Relaxed structures: RhNi5In3Sn3

One point defect at a time was put into RhNi5In3Sn3: In vacancy (next to 3 In and 6 Ni); Sn vacancy (next to 3 In, 4 Ni and 2 Rh). The perfect cell has 24 atoms. Its lattice was held, and the atoms relaxed.

RhNi5In3Sn3 (Pmm2), relaxed in r2SCAN:
{"group": "Pmm2", "cell": {"a": 4.392, "b": 5.231, "c": 9.106}, "sites": [["In", "1c", 0.5, 0, 0.1649], ["In", "1c", 0.5, 0, 0.8375], ["In", "1d", 0.5, 0.5, 0.3255], ["Ni", "1a", 0, 0, 0.0007], ["Ni", "2g", 0, 0.2472, 0.2445], ["Ni", "2g", 0, 0.2486, 0.757], ["Rh", "1b", 0, 0.5, 0.5022], ["Sn", "1a", 0, 0, 0.4981], ["Sn", "1b", 0, 0.5, 0.0027], ["Sn", "1d", 0.5, 0.5, 0.6741]]}

RhNi5In3Sn3 (Pmm2), relaxed in PBEsol:
{"group": "Pmm2", "cell": {"a": 4.367, "b": 5.212, "c": 9.057}, "sites": [["In", "1a", 0, 0, 0.1652], ["In", "1a", 0, 0, 0.8375], ["In", "1b", 0, 0.5, 0.3251], ["Ni", "1c", 0.5, 0, 0.0008], ["Ni", "2h", 0.5, 0.2471, 0.2448], ["Ni", "2h", 0.5, 0.2483, 0.7568], ["Rh", "1d", 0.5, 0.5, 0.502], ["Sn", "1b", 0, 0.5, 0.6741], ["Sn", "1c", 0.5, 0, 0.4985], ["Sn", "1d", 0.5, 0.5, 0.0025]]}

A neutral In vacancy (next to 3 In and 6 Ni) in RhNi5In3Sn3 (Pmm2), 24-atom cell, relaxed in r2SCAN:
{"group": "Fmm2", "cell": {"a": 8.783, "b": 10.462, "c": 18.213}, "sites": [["In", "4a", 0, 0, 0.3163], ["In", "4a", 0, 0, 0.6664], ["In", "4a", 0, 0, 0.8341], ["In", "8c", 0, 0.2239, 0.0931], ["Ni", "8d", 0.242, 0, 0.7483], ["Ni", "16e", 0.2397, 0.1232, 0.628], ["Ni", "16e", 0.2477, 0.1239, 0.3711], ["Rh", "8b", 0.25, 0.25, 0.0004], ["Sn", "8b", 0.25, 0.25, 0.2478], ["Sn", "8c", 0, 0.246, 0.4138], ["Sn", "8d", 0.2464, 0, 0.5018]]}

A neutral In vacancy (next to 3 In and 6 Ni) in RhNi5In3Sn3 (Pmm2), 24-atom cell, relaxed in PBEsol:
{"group": "Fmm2", "cell": {"a": 8.734, "b": 10.424, "c": 18.114}, "sites": [["In", "4a", 0, 0, 0.3159], ["In", "4a", 0, 0, 0.6659], ["In", "4a", 0, 0, 0.834], ["In", "8c", 0, 0.2235, 0.0935], ["Ni", "8d", 0.2422, 0, 0.7481], ["Ni", "16e", 0.2401, 0.123, 0.6279], ["Ni", "16e", 0.2476, 0.1237, 0.3713], ["Rh", "8b", 0.25, 0.25, 0.0006], ["Sn", "8b", 0.25, 0.25, 0.248], ["Sn", "8c", 0, 0.2459, 0.414], ["Sn", "8d", 0.2462, 0, 0.5014]]}

A neutral Sn vacancy (next to 3 In, 4 Ni and 2 Rh) in RhNi5In3Sn3 (Pmm2), 24-atom cell, relaxed in r2SCAN:
{"group": "Fmm2", "cell": {"a": 8.783, "b": 10.462, "c": 18.213}, "sites": [["In", "4a", 0, 0, 0.3383], ["In", "4a", 0, 0, 0.8248], ["In", "8c", 0, 0.2168, 0.59], ["In", "8c", 0, 0.2462, 0.9196], ["Ni", "8b", 0.25, 0.25, 0.0007], ["Ni", "16e", 0.2336, 0.128, 0.1211], ["Ni", "16e", 0.2486, 0.1261, 0.8773], ["Rh", "8d", 0.2393, 0, 0.2474], ["Sn", "4a", 0, 0, 0.1585], ["Sn", "8b", 0.25, 0.25, 0.2487], ["Sn", "8d", 0.2496, 0, 0.0002]]}

A neutral Sn vacancy (next to 3 In, 4 Ni and 2 Rh) in RhNi5In3Sn3 (Pmm2), 24-atom cell, relaxed in PBEsol:
{"group": "Fmm2", "cell": {"a": 8.734, "b": 10.424, "c": 18.114}, "sites": [["In", "4a", 0, 0, 0.3383], ["In", "4a", 0, 0, 0.8249], ["In", "8c", 0, 0.2161, 0.5903], ["In", "8c", 0, 0.2463, 0.9196], ["Ni", "8b", 0.25, 0.25, 0.0008], ["Ni", "16e", 0.2337, 0.128, 0.1212], ["Ni", "16e", 0.2486, 0.1261, 0.8771], ["Rh", "8d", 0.24, 0, 0.2472], ["Sn", "4a", 0, 0, 0.1586], ["Sn", "8b", 0.25, 0.25, 0.2488], ["Sn", "8d", 0.2496, 0, 0.0001]]}
